Relaxed crystal structures

CuAu2 (I4/mmm), relaxed in r2SCAN:
{"group": "I4/mmm", "cell": {"a": 2.853, "c": 11.478}, "sites": [["Cu", "2a", 0, 0, 0], ["Au", "4e", 0, 0, 0.3457]]}

ZrAu2 (I4/mmm), relaxed in r2SCAN:
{"group": "I4/mmm", "cell": {"a": 3.572, "c": 8.819}, "sites": [["Zr", "2a", 0, 0, 0], ["Au", "4e", 0, 0, 0.3317]]}

TaAu2 (I4/mmm), relaxed in r2SCAN:
{"group": "I4/mmm", "cell": {"a": 3.416, "c": 8.888}, "sites": [["Ta", "2a", 0, 0, 0], ["Au", "4e", 0, 0, 0.3313]]}

TaAu2 (I4/mmm), relaxed in r2SCAN:
{"group": "I4/mmm", "cell": {"a": 2.928, "c": 12.18}, "sites": [["Ta", "2a", 0, 0, 0], ["Au", "4e", 0, 0, 0.3384]]}

NbAu2 (I4/mmm), relaxed in r2SCAN:
{"group": "I4/mmm", "cell": {"a": 2.92, "c": 12.291}, "sites": [["Nb", "2a", 0, 0, 0], ["Au", "4e", 0, 0, 0.3376]]}

TaAu2 (I4/mmm), relaxed in revTPSS:
{"group": "I4/mmm", "cell": {"a": 2.906, "c": 12.064}, "sites": [["Ta", "2a", 0, 0, 0], ["Au", "4e", 0, 0, 0.3373]]}

TaAu2 (P4/nmm), relaxed in r2SCAN:
{"group": "P4/nmm", "origin": 2, "cell": {"a": 2.869, "c": 12.816}, "sites": [["Ta", "2c", 0.25, 0.25, 0.0867], ["Au", "2c", 0.25, 0.25, 0.7529], ["Au", "2c", 0.25, 0.25, 0.4162]]}

TaAu2 (Immm), relaxed in r2SCAN:
{"group": "Immm", "cell": {"a": 2.936, "b": 8.447, "c": 4.146}, "sites": [["Ta", "2a", 0, 0, 0], ["Au", "4g", 0, 0.3346, 0]]}
